Relaxed surfaces of NaNdW2O8 (I-4)

Miller indices refer to the conventional cell with roughly a = 5.4 Å, c = 11.6 Å. A slab's termination, or an adsorbate's site, needn't be the most stable one. Unless it was free, the lattice is the bulk crystal's, which may come from another functional.

A (112) slab with H2O added as an adsorbate (H2Na3Nd3O25W6), relaxed in r2SCAN with the first 24 atoms held:
39
Lattice="6.8437 0 0 0 7.4968 0 0 0 25.3052" pbc="T T F"
O 4.725 0.113 6.554
O 0.927 0.384 7.433
O 3.167 2.067 7.821
O 0.63 3.41 7.774
W 1.483 1.872 8.253
W 4.809 7.473 8.256
Na 4.956 3.561 8.367
Nd 1.291 5.668 8.373
O 5.855 6.001 8.523
O 3.206 6.914 8.888
O 5.561 1.427 9.066
O 2.686 4.09 9.646
O 1.356 1.558 10.023
O 5.535 4.144 10.613
O 0.923 5.939 10.684
O 5.188 7.101 11.143
Na 2.738 0 11.4
Nd 6.159 1.874 11.4
W 2.738 3.748 11.4
W 6.159 5.623 11.4
O 3.764 2.31 11.664
O 1.11 3.407 12.054
O 3.391 5.187 12.235
O 0.633 0.341 12.782
O 6.139 5.289 13.153
O 5.698 2.338 13.793
O 3.473 0.421 13.88
O 3.148 3.443 14.322
Na 0.799 3.624 14.43
Nd 4.05 5.721 14.463
W 4.133 1.961 14.578
W 0.677 7.465 14.554
O 1.716 6.028 14.927
O 5.879 7.113 15.181
O 1.26 1.383 15.392
O 4.413 1.939 16.296
O 4.828 4.553 16.512
H 4.683 3.58 16.666
H 5.402 4.902 17.199

A (112) slab with H2O added as an adsorbate (H2Na3Nd3O25W6), relaxed in r2SCAN with the first 24 atoms held:
39
Lattice="6.8437 0 0 0 7.4968 0 0 0 25.3052" pbc="T T F"
O 4.412 1.743 6.545
O 1.274 1.364 7.425
O 5.901 7.038 7.607
O 1.746 6.031 7.901
W 4.142 1.956 8.22
Na 0.853 3.58 8.334
W 0.679 7.449 8.254
O 3.209 3.506 8.368
Nd 4.045 5.772 8.386
O 3.49 0.431 9.003
O 5.725 2.331 8.986
O 6.147 5.306 9.646
O 0.633 0.341 10.023
O 3.391 5.187 10.57
O 1.11 3.407 10.752
O 3.764 2.31 11.141
Na 2.738 0 11.406
Nd 6.159 1.874 11.406
W 2.738 3.748 11.406
W 6.159 5.623 11.406
O 5.188 7.101 11.663
O 0.923 5.939 12.121
O 5.535 4.144 12.193
O 1.356 1.558 12.782
O 2.692 4.11 13.15
O 5.544 1.432 13.774
O 3.215 6.956 13.816
O 5.846 6.005 14.268
Na 4.863 3.61 14.425
Nd 1.324 5.65 14.471
W 4.789 7.454 14.518
W 1.46 1.869 14.554
O 3.137 2.072 15.015
O 0.598 3.396 15.033
O 0.904 0.382 15.379
O 4.587 7.475 16.248
O 2.969 5.356 16.358
H 3.553 6.143 16.54
H 2.935 4.813 17.148
